Relaxed structures from a DFT study of Cl on O's site next to a vacancy of Al in Al2O3 (R-3c)

They can include metastable forms, forms that only their symmetry keeps from distorting, and reference structures, such as a clean host or a free molecule. Many lattices were held, and may come from another functional. Learned potentials proposed many of the starting structures, and made any amorphous part.

A supercell with the defect (75 Al, 1 Cl and 113 O atoms, charge -1, net moment 1 μB), relaxed in HSE06:
189
Lattice="4.7596 10.9917 -4.3321 7.1393 -9.6178 -4.3321 -11.8989 -1.374 -4.3321" pbc="T T T"
O -1.613 -0.012 -11.748
Al 0.005 -0.01 -11.03
Al -2.374 1.375 -10.767
Al 0.003 -2.752 -10.581
Al 2.377 1.383 -10.585
O -0.924 -4.132 -9.75
O 6.211 0.006 -9.756
O 8.714 1.054 -9.779
O -3.111 -5.386 -9.747
O -3.102 -2.861 -9.749
O 1.66 -2.859 -9.749
O -0.689 -1.302 -9.683
O 4.031 -1.257 -9.749
O -3.316 -0.004 -9.716
O 1.475 0.001 -9.743
O -0.714 1.248 -9.714
O 4.032 1.272 -9.748
O -3.104 2.876 -9.715
O 1.644 2.866 -9.744
O -0.904 4.18 -9.676
O -3.114 5.4 -9.738
Al -4.764 -5.477 -8.9
Al 0.004 -5.496 -8.904
Al -2.375 -1.355 -8.919
Al 2.382 -1.37 -8.9
Al 7.142 -1.357 -8.896
Al -4.742 2.735 -8.916
Al -0.02 2.744 -8.911
Al 4.785 2.769 -8.891
Al -2.383 6.87 -8.898
Al -2.378 -4.113 -8.424
Al 2.377 -4.112 -8.435
Al -4.75 0.003 -8.424
Al -0.005 0.009 -8.416
Al 4.759 0.011 -8.419
Al -2.382 4.115 -8.416
Al 2.378 4.114 -8.418
Al -4.767 8.238 -8.42
Al -4.812 -8.172 -8.286
Al 9.57 0.05 -8.344
O -3.842 -9.608 -7.577
O -1.663 -8.348 -7.586
O 0.727 -6.757 -7.589
O -4.008 -6.716 -7.562
O -6.208 -5.473 -7.568
O -1.458 -5.492 -7.581
O 3.297 -5.469 -7.629
O -4.028 -4.219 -7.58
O 0.719 -4.222 -7.605
O 5.494 -4.227 -7.58
O -6.418 -2.635 -7.58
O -1.657 -2.638 -7.577
O 3.112 -2.628 -7.587
O 7.873 -2.635 -7.583
O -3.841 -1.376 -7.571
O 0.934 -1.366 -7.571
O 5.682 -1.372 -7.586
O 10.452 -1.396 -7.58
O -6.416 -0.117 -7.57
O -1.65 -0.115 -7.563
O 3.111 -0.109 -7.579
O 7.87 -0.121 -7.578
O -4.037 1.488 -7.563
O 0.735 1.488 -7.565
O 5.479 1.475 -7.566
O -6.222 2.747 -7.571
O 3.301 2.748 -7.577
O -1.453 2.752 -7.562
O -4.032 4.013 -7.57
O 0.738 4.01 -7.565
O 5.506 3.996 -7.587
O -6.406 5.599 -7.584
O -1.657 5.619 -7.569
O 3.114 5.597 -7.582
O -3.838 6.876 -7.582
O 0.925 6.869 -7.582
O -6.402 8.119 -7.574
O -1.657 8.137 -7.582
O -4.042 9.732 -7.587
O 8 2.732 -7.471
O -6.334 -8.251 -7.4
Al 0.001 -2.747 -6.757
Al 4.781 5.469 -6.757
Al -7.144 -6.853 -6.699
Al -2.369 -6.86 -6.725
Al 2.391 -6.822 -6.711
Al 9.522 -2.753 -6.739
Al -4.765 -2.741 -6.744
Al 4.762 -2.748 -6.74
Al -7.142 1.373 -6.74
Al -2.384 1.377 -6.743
Al 2.385 1.376 -6.738
Al 7.147 1.381 -6.715
Al -4.756 5.495 -6.741
Al -0.002 5.497 -6.742
Al -2.398 9.615 -6.737
Al 2.315 -9.592 -6.3
Al -0.009 -5.493 -6.262
Al -7.142 -1.365 -6.258
Al -2.383 -1.378 -6.27
Al 2.383 -1.381 -6.258
Al 7.145 -1.366 -6.258
Al -9.523 2.745 -6.25
Al 4.772 2.744 -6.258
Al -4.762 2.751 -6.261
Al 0 2.755 -6.261
Al 2.395 6.848 -6.266
Al -2.377 6.873 -6.256
Al 7.14 6.852 -6.267
Al -4.761 -5.483 -6.242
Al 4.736 -5.504 -6.228
O 3.728 -6.734 -5.469
O 1.647 -8.144 -5.422
O -0.931 -6.872 -5.417
O -3.105 -5.601 -5.409
O 1.587 -5.573 -5.433
O 6.414 -5.597 -5.408
O -5.49 -3.996 -5.409
O -0.739 -4.008 -5.427
O 4.035 -3.981 -5.42
O 1.462 -2.761 -5.423
O -8.058 -2.746 -5.415
O -3.304 -2.748 -5.414
O 6.221 -2.737 -5.416
O -10.25 -1.505 -5.426
O -5.496 -1.482 -5.42
O -0.723 -1.498 -5.431
O 4.03 -1.476 -5.416
O -7.888 0.115 -5.414
O -3.109 0.111 -5.419
O 1.651 0.109 -5.415
O 6.404 0.103 -5.409
O -10.5 1.355 -5.423
O -5.69 1.373 -5.412
O -0.923 1.376 -5.417
O 3.828 1.374 -5.408
O -7.88 2.633 -5.411
O -3.112 2.633 -5.412
O 1.645 2.636 -5.401
O 6.377 2.624 -5.363
O -5.494 4.237 -5.425
O -0.728 4.245 -5.415
O 4.03 4.225 -5.414
O -3.299 5.506 -5.425
O 1.46 5.502 -5.415
O 6.215 5.487 -5.412
O 4.032 6.739 -5.416
O -0.724 6.771 -5.415
O 6.417 8.346 -5.418
O 1.641 8.365 -5.426
O 3.846 9.547 -5.448
Cl 5.999 -8.28 -5.337
Al 2.382 -4.167 -4.584
Al -2.381 -4.126 -4.581
Al -9.553 0.003 -4.571
Al -4.757 -0.002 -4.589
Al -0.008 -0.005 -4.62
Al 4.762 0.002 -4.572
Al -2.389 4.13 -4.567
Al 2.386 4.125 -4.575
Al 4.764 8.216 -4.565
Al 2.537 -6.955 -4.101
Al -4.768 -2.753 -4.1
Al 0.017 -2.782 -4.124
Al 4.757 -2.749 -4.095
Al -7.149 1.379 -4.093
Al -2.382 1.372 -4.092
Al 2.376 1.368 -4.092
Al -0.008 5.514 -4.101
Al 4.767 5.483 -4.097
O -1.64 -2.891 -3.27
O 3.116 -2.868 -3.252
O -4.042 -1.274 -3.277
O 0.767 -1.302 -3.283
O -1.456 -0.067 -3.304
O -6.234 -0.005 -3.261
O -1.64 2.874 -3.278
O 0.932 4.143 -3.262
O 3.111 -5.375 -3.24
O 0.922 -4.127 -3.246
O 3.299 -0.003 -3.247
O -4.026 1.247 -3.236
O 0.713 1.243 -3.247
O 3.095 2.855 -3.238
O 3.112 5.376 -3.248
Al -2.374 -1.434 -2.462
Al 0.019 2.802 -2.457
Al 2.424 -1.404 -2.408
Al 0.064 -0.168 -2.02
